Relaxed structures: amorphous In56Sn24Zn12Al8 oxide

A learned potential made each cell by melting and quenching, and DFT then relaxed it at 0 K.

A cell of the glass, with its volume free (Al3In21O59Sn9Zn5), relaxed in r2SCAN+rVV10:
97
Lattice="10.7291 0 0 0 10.7291 0 0 0 10.7291" pbc="T T T"
In 9.693 8.762 0.005
Zn 1.196 0.509 0.094
In 4.048 1.395 0.096
Sn 8.84 1.196 0.312
O 1.65 7.971 0.328
O 7.658 8.424 0.27
O 2.876 10.364 0.589
O 5.024 8.513 0.785
O 0.294 5.391 1.042
O 9.786 2.76 1.083
O 10.373 10.659 1.093
In 1.317 3.606 1.224
In 4.371 5.415 1.393
O 7.31 0.567 1.488
In 8.97 4.661 1.48
O 9.745 7.7 1.803
In 6.628 9.357 1.809
In 3.259 8.762 1.941
O 4.543 1.271 2.079
O 6.914 3.808 2.224
O 1.43 1.839 2.292
O 3.182 3.938 2.457
O 2.907 6.665 2.471
In 0.803 7.005 2.568
In 6.367 1.933 2.854
In 0.374 0.085 3.118
O 1.527 9.012 3.195
O 8.475 5.553 3.304
O 5.309 5.879 3.313
O 7.17 8.06 3.28
Al 8.922 8.084 3.31
Sn 3.144 2.046 3.382
O 9.158 9.83 3.463
Al 6.777 4.962 3.573
O 4.337 9.142 3.753
O 0.732 5.244 3.86
In 2.833 5.378 4.24
O 2.229 0.558 4.327
Zn 5.539 7.679 4.274
O 7.568 1.503 4.443
O 4.823 2.027 4.532
O 10.16 7.498 4.453
O 10.344 0.915 4.899
O 2.427 3.208 4.998
Sn 9.724 5.582 4.974
Sn 2.696 9.484 5.015
O 6.52 4.244 5.211
Sn 8.601 10.657 5.195
O 9.537 3.644 5.382
O 2.443 7.473 5.454
O 6.818 9.777 5.514
Zn 5.432 0.384 5.582
In 0.568 2.579 5.554
O 8.033 6.482 5.824
O 3.855 5.182 6.044
In 7.791 2.724 6.173
O 5.549 7.272 6.229
In 4.311 3.179 6.305
O 1.184 9.746 6.385
O 3.896 10.294 6.444
In 0.439 7.854 6.544
O 9.372 9.177 6.679
Sn 6.524 5.549 6.792
O 10.543 5.915 6.795
In 7.438 8.348 6.927
O 5.882 1.891 6.966
O 8.468 0.919 7.058
In 3.631 6.965 7.135
O 0.381 2.073 7.589
In 10.454 0.059 7.722
Zn 3.101 0.626 7.838
O 7.815 4.164 7.768
O 2.973 2.824 7.964
O 5.31 4.568 8.14
O 1.882 7.351 8.291
O 7.286 6.707 8.396
In 6.637 0.602 8.469
In 9.341 5.479 8.496
O 6.697 9.309 8.605
Al 1.343 2.983 8.718
O 4.369 7.728 8.945
O 1.558 10.574 8.932
O 0.566 4.533 9.06
O 4.562 0.377 9.153
Zn 3.75 4.168 9.249
O 10.167 7.189 9.444
O 9.287 10.6 9.547
In 2.882 9.031 9.584
Sn 6.64 4.045 9.716
O 7.412 2.076 9.817
Sn 6.165 7.709 9.866
Sn 1.205 6.296 9.977
O 1.872 2.336 10.324
O 8.374 4.826 10.283
O 4.938 3.298 10.581
O 2.815 5.186 10.554
O 5.849 5.816 10.69

A cell of the glass, with its volume free (Al3In21O58Sn9Zn4), relaxed in r2SCAN+rVV10:
95
Lattice="10.7809 0 0 0 10.7809 0 0 0 10.7809" pbc="T T T"
O 7.618 0.697 0.028
In 10.109 3.786 0.076
In 3.344 9.21 0.16
O 5.05 10.332 0.368
O 3.645 2.314 0.906
O 10.606 7.949 0.869
In 5.525 1.473 0.965
O 8.213 4.308 0.963
O 2.931 4.858 1.024
In 1.229 6.313 0.965
O 4.467 7.844 1.475
O 10.367 10.491 1.503
Sn 8.719 0.916 1.682
O 8.064 6.981 1.654
In 1.814 2.886 1.808
O 0.417 4.526 1.891
O 5.746 4.938 1.87
O 2.426 9.799 1.934
O 9.965 2.406 1.979
Al 7.427 5.396 2.077
Sn 4.184 6.061 2.211
O 6.932 1.545 2.509
In 9.311 8.346 2.591
O 2.312 6.631 2.791
O 8.33 10.25 3.034
In 4.048 9.332 3.067
In 0.948 10.578 3.109
O 6.04 9.203 3.288
O 1.93 1.636 3.438
O 4.724 0.608 3.464
In 9.834 4.048 3.468
Al 6.519 0.113 3.6
O 7.857 4.844 3.694
O 0.282 8.676 3.699
O 10.513 5.946 4.179
O 5.17 6.336 4.236
Zn 6.603 7.795 4.369
Sn 1.346 7.154 4.497
O 8.484 8.042 4.569
O 10.484 0.434 4.678
O 2.999 8.548 4.756
In 3.667 1.644 4.899
In 6.276 4.573 5.02
O 7.03 0.182 5.277
O 9.741 3.122 5.33
In 8.867 10.054 5.284
O 2.637 5.878 5.515
O 2.084 2.841 5.723
O 4.805 3.35 5.721
In 9.38 6.58 5.817
Sn 0.427 1.766 5.932
Sn 4.052 7.281 5.93
O 5.833 8.206 6.211
O 0.551 7.671 6.344
O 7.652 5.247 6.45
O 4.4 0.606 6.552
Zn 5.875 10.124 6.598
In 3.117 4.259 6.814
O 1.447 0.353 7.055
O 10.259 5.267 7.232
O 4.833 5.874 7.248
Zn 1.554 9.244 7.22
O 7.405 2.475 7.291
Sn 8.99 3.746 7.26
O 8.483 7.805 7.26
O 9.221 10.434 7.308
O 3.053 7.974 7.599
O 10.522 2.382 7.703
In 5.396 1.89 7.838
In 6.742 6.841 7.79
Al 9.281 8.959 8.222
In 0.723 6.483 8.343
O 6.524 0.052 8.367
O 3.344 2.668 8.408
O 2.44 5.258 8.585
In 8.445 1.128 8.723
O 0.153 8.546 8.75
In 1.313 1.378 8.931
Sn 3.893 6.719 9.025
O 5.479 7.979 9.202
O 8.733 3.272 9.333
O 7.702 5.983 9.385
O 10.23 0.579 9.732
O 5.62 2.637 9.907
O 4.849 5.161 9.896
O 8.592 8.884 9.878
O 1.915 10.354 9.959
In 6.888 4.272 10.11
In 6.601 9.572 10.057
Sn 3.505 3.664 10.171
O 10.63 5.755 10.17
O 2.452 7.405 10.287
O 1.339 2.926 10.443
Sn 0.103 9.637 10.534
Zn 8.929 6.899 10.595

A cell of the glass, with its volume free (Al3In21O59Sn9Zn5), relaxed in r2SCAN+rVV10:
97
Lattice="10.7444 0 0 0 10.7444 0 0 0 10.7444" pbc="T T T"
O 2.682 1.854 0.009
O 0.147 3.923 0.071
O 5.21 3.197 0.254
Sn 4.592 9.021 0.352
In 7.271 0.003 0.525
Zn 10.148 0.758 0.514
Zn 1.71 8.858 0.529
O 8.41 1.817 0.595
O 0.182 7.287 0.859
O 3.158 7.707 0.979
O 9.077 9.558 1.018
In 4.38 1.505 1.133
O 7.96 4.444 1.058
In 7.166 6.375 1.138
O 0.916 10.417 1.107
O 2.538 4.92 1.177
In 1.536 3.006 1.324
O 5.244 5.981 1.443
O 6.501 8.828 1.523
O 3.828 10.213 1.805
O 6.155 1.053 2.041
O 10.606 1.934 2.156
Sn 8.965 3.168 2.201
In 3.506 6.399 2.609
O 8.48 6.99 2.645
O 2.856 2.238 2.737
Sn 8.149 8.96 2.825
In 10.504 6.642 3.004
In 0.698 0.025 3.086
O 10.265 4.505 3.117
Al 3.918 9.61 3.425
O 8.274 0.121 3.582
O 1.69 6.93 3.588
O 10.163 8.95 3.623
O 7.667 3.075 3.764
O 4.432 7.965 3.792
O 4.193 4.917 3.888
In 6.447 1.117 4.05
O 2.289 9.819 4.168
Sn 3.108 3.323 4.372
In 6.2 4.464 4.36
O 4.936 10.397 4.632
O 5.008 2.664 4.812
O 6.545 6.429 4.791
O 10.732 0.696 4.87
O 7.702 8.716 4.885
Zn 10.575 4.364 5.073
In 1.622 8.062 5.293
Sn 9.297 10.084 5.264
O 1.78 4.443 5.378
O 10.129 6.272 5.432
Zn 8.284 6.831 5.401
Sn 5.474 8.046 5.554
O 2.641 1.904 5.672
In 3.202 10.705 6.011
O 6.684 1.222 6.147
Zn 0.805 1.763 6.312
O 3.508 8.67 6.344
O 10.526 8.819 6.42
O 10.154 3.129 6.548
O 6.664 4.078 6.503
Sn 5.161 2.42 6.87
In 8.202 2.489 6.949
O 8.937 0.374 6.957
O 5.001 6.65 7.05
O 1.677 6.947 7.097
O 6.195 9.001 7.18
O 1.445 0.093 7.375
O 4.231 4.079 7.434
In 2.244 4.828 7.412
O 8.382 6.902 7.404
Sn 10.371 6.986 7.475
Al 5.693 5.142 7.583
O 4.237 0.797 7.684
In 6.32 0.039 8.207
O 1.676 2.942 8.207
In 10.275 10.236 8.246
In 3.523 7.79 8.293
O 6.463 2.121 8.486
O 0.228 5.354 8.566
O 8.68 3.432 8.771
In 7.123 7.836 8.751
Sn 10.595 3.254 8.923
In 2.422 0.844 9.046
O 10.483 8.362 9.168
O 6.17 5.175 9.265
O 2.929 5.89 9.256
O 7.904 9.884 9.305
O 10.719 1.185 9.441
O 2.906 9.412 9.645
O 5.232 7.808 9.658
In 7.122 3.344 10.164
O 5.379 10.741 10.281
O 8.278 7.142 10.357
In 1.181 5.788 10.523
In 4.386 5.024 10.557
Al 9.615 8.18 10.731

A cell of the glass, with its volume free (Al3In21O58Sn9Zn4), relaxed in r2SCAN+rVV10:
95
Lattice="10.669 0 0 0 10.669 0 0 0 10.669" pbc="T T T"
O 1.577 3.772 0.177
O 8.023 7.117 0.238
In 3.173 2.184 0.253
O 5.681 2.286 0.279
O 5.133 7.911 0.299
Zn 10.239 3.279 0.444
O 3.779 0.105 0.533
Sn 1.862 9.878 0.465
O 6.373 4.951 0.57
Al 6.373 6.742 0.788
Zn 8.987 9.573 0.852
O 1.347 1.12 0.955
O 1.015 6.388 1.482
O 6.45 10.218 1.513
O 3.817 3.541 1.617
In 9.603 6.604 1.597
O 2.654 8.58 1.709
Sn 5.781 3.524 1.942
In 4.683 8.982 2.108
O 10.597 3.191 2.348
In 1.979 4.313 2.405
O 3.282 5.966 2.427
O 8.675 8.36 2.424
O 9.912 0.059 2.478
O 7.547 2.481 2.514
O 5.977 7.213 2.505
Al 2.072 7.257 2.752
Sn 0.727 1.362 2.978
Sn 6.619 0.698 3.088
O 9.007 5.513 3.313
O 5.204 2.087 3.491
O 2.111 0.025 3.604
O 6.148 4.714 3.552
O 0.609 7.958 3.607
O 2.22 2.681 3.726
In 8.956 3.432 3.778
In 7.446 6.804 3.879
O 5.094 10.111 3.876
Sn 9.384 9.45 3.984
In 4.436 5.93 4.085
O 3.38 7.843 4.196
O 1.4 5.381 4.256
O 7.924 0.218 4.475
In 3.571 1.148 4.63
O 10.42 2.165 4.755
Zn 5.84 3.375 5.016
In 1.801 9.089 5.027
In 10.507 6.569 5.125
O 8.803 7.828 5.092
O 10.662 10.062 5.347
O 5.954 6.866 5.357
In 1.221 3.698 5.479
In 4.855 8.729 5.612
O 7.701 3.013 5.683
O 4.435 4.566 5.768
O 9.903 4.698 5.902
O 3.316 10.094 6.118
O 4.973 1.891 6.185
O 2.227 1.947 6.336
In 6.968 0.969 6.393
O 6.457 9.641 6.449
O 1.1 7.69 6.503
In 0.024 1.031 6.567
Al 8.793 3.791 6.899
In 5.611 5.838 7.187
O 3.987 7.374 7.21
O 8.776 0.115 7.333
Sn 3.69 3.179 7.313
O 2.108 4.451 7.277
Zn 2.236 6.359 7.435
O 9.755 2.572 7.741
In 3.044 0.035 8.062
O 7.848 4.748 8.065
O 9.056 7.961 8.091
O 0.883 0.012 8.163
In 7.319 8.988 8.17
O 5.074 4.208 8.363
In 0.327 8.658 8.394
O 6.83 1.691 8.467
O 6.256 7.162 8.667
O 0.466 6.527 8.765
O 5.062 9.785 8.765
O 3.475 1.883 8.878
Sn 8.742 1.22 8.988
In 8.893 6.232 9.16
Sn 4.283 7.882 9.192
O 2.508 9.005 9.334
O 3.116 6.226 9.49
In 6.675 3.57 9.561
O 7.944 10.238 9.944
In 5.816 0.309 10.303
Sn 1.382 5.672 10.274
O 8.645 2.566 10.394
O 0.059 9.11 10.621
O 9.937 5.182 10.662

A cell of the glass, with its volume free (Al3In21O59Sn9Zn5), relaxed in r2SCAN+rVV10:
97
Lattice="10.7461 0 0 0 10.7461 0 0 0 10.7461" pbc="T T T"
In 10.221 0.697 0.018
O 1.9 5.252 0.129
O 4.867 5.315 0.621
O 3.714 2.703 0.728
In 0.036 5.89 0.673
In 1.978 9.071 0.748
Sn 7.806 8.741 0.802
O 3.598 7.784 0.868
O 6.337 10.281 0.881
O 3.503 10.607 0.908
O 9.42 7.497 1.107
O 7.794 5.411 1.206
O 6.145 7.678 1.186
O 1.07 1.388 1.358
Al 2.82 1.457 1.448
O 6.607 3.085 1.38
Zn 7.034 1.204 1.612
In 8.789 3.606 1.597
O 9.096 1.515 1.733
In 3.117 5.794 1.814
O 1.379 7.078 1.972
In 4.838 9.11 2.106
O 0.655 9.612 2.27
In 6.159 5.05 2.482
O 10.109 5.11 2.601
O 8.232 9.076 2.77
In 0.065 0.79 3.065
O 2.391 4.286 3.105
O 3.209 1.513 3.21
In 9.097 7.115 3.158
O 4.701 6.354 3.294
O 6.568 0.808 3.454
O 3.157 9.279 3.498
Sn 1.407 8.23 3.6
O 5.095 3.504 3.881
O 5.753 9.037 3.921
Al 3.393 3.15 3.953
O 7.417 6.189 3.96
In 0.731 4.841 4.215
Al 3.161 0.11 4.32
O 0.084 2.705 4.362
Sn 7.498 10.012 4.4
O 7.796 3.259 4.511
O 10.393 8.173 4.542
O 9.43 0.075 4.566
O 1.423 0.189 4.686
O 1.961 6.675 4.75
Sn 5.737 7.235 4.831
Sn 6.095 2.104 4.91
O 4.418 0.533 5.501
In 9.195 1.995 5.526
O 10.053 5.525 5.572
Zn 1.317 1.932 5.725
O 2.861 3.005 5.66
O 7.391 8.422 5.714
In 8.01 4.962 5.763
O 7.39 0.803 5.959
O 6.017 5.612 6.015
In 10.74 9.746 5.978
O 4.456 7.961 6.216
Zn 2.607 7.516 6.433
O 5.759 2.761 6.824
O 0.039 1.042 6.923
O 1.968 9.456 6.859
In 4.521 9.789 7.144
Zn 3.86 2.237 7.213
O 8.672 3.17 7.207
Sn 10.404 6.286 7.443
O 9.817 8.519 7.49
O 8.356 6.101 7.599
In 5.318 4.781 7.684
O 1.566 6.725 7.783
In 7.675 8.445 7.757
O 0.504 4.377 7.93
In 7.184 1.514 8.059
O 6.448 10.186 8.109
In 1.596 0.208 8.33
O 3.625 0.633 8.285
Sn 10.091 2.971 8.71
O 3.833 3.614 8.678
O 4.209 6.243 8.711
In 2.341 5.087 8.904
O 6.573 4.38 9.285
O 4.35 8.909 9.258
O 8.823 1.584 9.379
O 0.813 1.808 9.436
O 10.115 6.635 9.493
Zn 10.208 8.549 9.491
O 7.07 7.562 9.581
O 5.912 1.741 9.707
In 8.116 5.666 9.835
O 0.886 9.779 9.924
In 4.958 10.726 10.002
Sn 5.033 7.24 10.212
O 8.93 9.778 10.297
O 9.649 4.126 10.408
Sn 5.241 3.437 10.535

A cell of the glass, with its volume free (Al3In21O58Sn9Zn4), relaxed in r2SCAN+rVV10:
95
Lattice="10.6627 0 0 0 10.6627 0 0 0 10.6627" pbc="T T T"
O 9.379 9.256 0.125
O 9.698 4.581 0.156
In 2.77 4.752 0.293
O 6.504 9.29 0.257
O 5.962 1.146 0.381
O 7.203 6.737 0.54
Zn 5.36 2.986 0.662
O 1.279 1.105 0.913
In 0.605 9.709 0.969
In 0.078 2.818 1.062
O 4.085 7.409 1.217
O 3.319 10.181 1.23
O 6.764 4.126 1.402
Sn 7.9 8.666 1.51
In 0.107 6.191 1.603
O 1.386 4.317 1.905
O 8.969 2.212 2.012
O 4.124 4.745 1.98
In 5.675 6.136 2.02
Al 2.581 0.88 2.183
O 1.377 8.103 2.275
In 5.804 0.629 2.431
O 9.398 7.601 2.378
O 4.036 1.921 2.476
Sn 3.375 8.656 2.628
O 7.672 10.3 2.743
O 10.371 10.46 2.949
Sn 7.867 3.646 3.045
O 9.489 5.006 2.987
O 6.745 7.732 2.982
Sn 3.055 3.674 3.24
O 5.013 9.631 3.257
O 1.704 2.12 3.412
O 2.341 10.296 3.6
Sn 8.885 0.903 3.72
O 6.752 1.998 3.817
O 6.737 5.132 3.806
In 8.329 6.699 4.12
O 4.167 7.439 4.158
In 0.435 9.034 4.25
Al 5.722 8.396 4.401
O 1.913 4.908 4.481
O 9.12 2.81 4.573
In 10.649 4.18 4.641
O 4.096 3.569 4.967
Sn 2.101 1.073 5.121
O 9.288 8.287 5.219
O 1.213 7.486 5.336
Zn 5.582 5.551 5.388
O 6.694 7.211 5.516
O 8.693 0.507 5.715
In 5.635 2.165 5.708
O 9.377 5.548 5.66
O 5.932 9.66 5.656
Zn 3.076 7.38 5.816
O 3.871 1.001 5.912
O 0.688 10.628 5.895
O 1.157 2.778 6.013
Sn 2.602 4.331 6.336
In 7.841 9.322 6.297
O 6.339 4.01 6.537
O 4.017 5.787 6.6
In 10.447 7.126 6.78
O 3.021 8.977 6.861
In 10.028 1.548 7.106
In 8.129 4.868 7.18
In 4.675 10.151 7.289
O 6.148 1.041 7.443
O 1.234 5.418 7.415
O 3.46 3.287 7.826
O 10.291 8.951 7.895
O 9.505 3.458 7.95
In 1.533 9.797 7.964
In 5.082 4.603 8.285
O 7.659 8.933 8.313
O 1.025 1.099 8.355
O 9.415 6.189 8.425
O 6.781 5.861 8.561
O 8.932 0.662 8.813
O 3.639 0.386 8.973
Sn 0.112 4.845 9.01
O 4.655 8.68 9.033
Al 9.123 9.567 9.061
In 7.052 1.397 9.245
Sn 2.58 2.022 9.171
In 6.409 7.73 9.449
O 6.495 3.396 9.465
O 4.073 5.774 9.689
O 1.195 3.389 9.863
O 1.605 9.002 9.918
In 3.081 7.603 9.98
In 7.716 4.904 10.322
O 1.239 6.165 10.399
Zn 4.698 10.221 10.479
O 3.633 2.911 10.585
